Relaxed structures: RuTlOCl4

Sheets with different numbers of (100) layers were taken from layered RuTlOCl4, stacked as in the bulk. Indices refer to the conventional cell of the ordered crystal (C2/m). Each sheet stands free in vacuum, and its atoms and in-plane lattice relaxed.

RuTlOCl4 (C2/m), relaxed in rVV10:
{"group": "C2/m", "cell": {"a": 11.879, "b": 3.71, "c": 7.272, "beta": 108.64}, "sites": [["Cl", "4i", 0.1439, 0.5, 0.3344], ["Cl", "4i", 0.1494, 0.5, 0.8131], ["O", "2c", 0, 0, 0.5], ["Ru", "2d", 0, 0.5, 0.5], ["Tl", "2a", 0, 0, 0]]}

A sheet of RuTlOCl4 (C2/m), 1 layer, relaxed in r2SCAN+rVV10:
7
Lattice="7.0442 0 0 0 3.6586 0 0 0 16.3629" pbc="T T F"
Cl 1.828 1.829 6.548
Cl 5.217 1.829 6.548
Tl 0 0 8.181
O 3.522 0 8.181
Ru 3.522 1.829 8.181
Cl 1.828 1.829 9.815
Cl 5.217 1.829 9.815

A sheet of RuTlOCl4 (C2/m), 1 layer, relaxed in rVV10:
7
Lattice="7.2253 0 0 0 3.7061 0 0 0 16.3629" pbc="T T F"
Cl 1.896 1.853 6.517
Cl 5.329 1.853 6.517
Tl 0 0 8.181
O 3.613 0 8.181
Ru 3.613 1.853 8.181
Cl 1.896 1.853 9.846
Cl 5.329 1.853 9.846

A sheet of RuTlOCl4 (C2/m), 2 layers, relaxed in r2SCAN+rVV10:
14
Lattice="7.0775 0 0 0 3.659 0 0 0 21.9942" pbc="T T F"
Cl 1.853 1.83 6.536
Cl 5.24 1.83 6.515
Tl 0.013 0 8.162
O 3.556 0 8.166
Ru 3.559 1.83 8.162
Cl 1.863 1.83 9.803
Cl 5.268 1.83 9.768
Cl 3.653 0 12.226
Cl 7.058 0 12.191
Ru 5.363 0 13.833
Tl 1.831 1.83 13.832
O 5.366 1.83 13.828
Cl 3.682 0 15.479
Cl 7.069 0 15.458

A sheet of RuTlOCl4 (C2/m), 2 layers, relaxed in rVV10:
14
Lattice="7.2641 0 0 0 3.7069 0 0 0 21.9942" pbc="T T F"
Cl 1.924 1.853 6.519
Cl 5.352 1.853 6.496
Tl 0.015 0 8.17
O 3.648 0 8.182
Ru 3.653 1.853 8.176
Cl 1.931 1.853 9.848
Cl 5.389 1.853 9.805
Cl 7.226 0 12.146
Cl 3.767 0 12.189
Ru 5.504 0 13.818
Tl 1.878 1.853 13.825
O 5.509 1.853 13.812
Cl 3.805 0 15.498
Cl 7.233 0 15.475
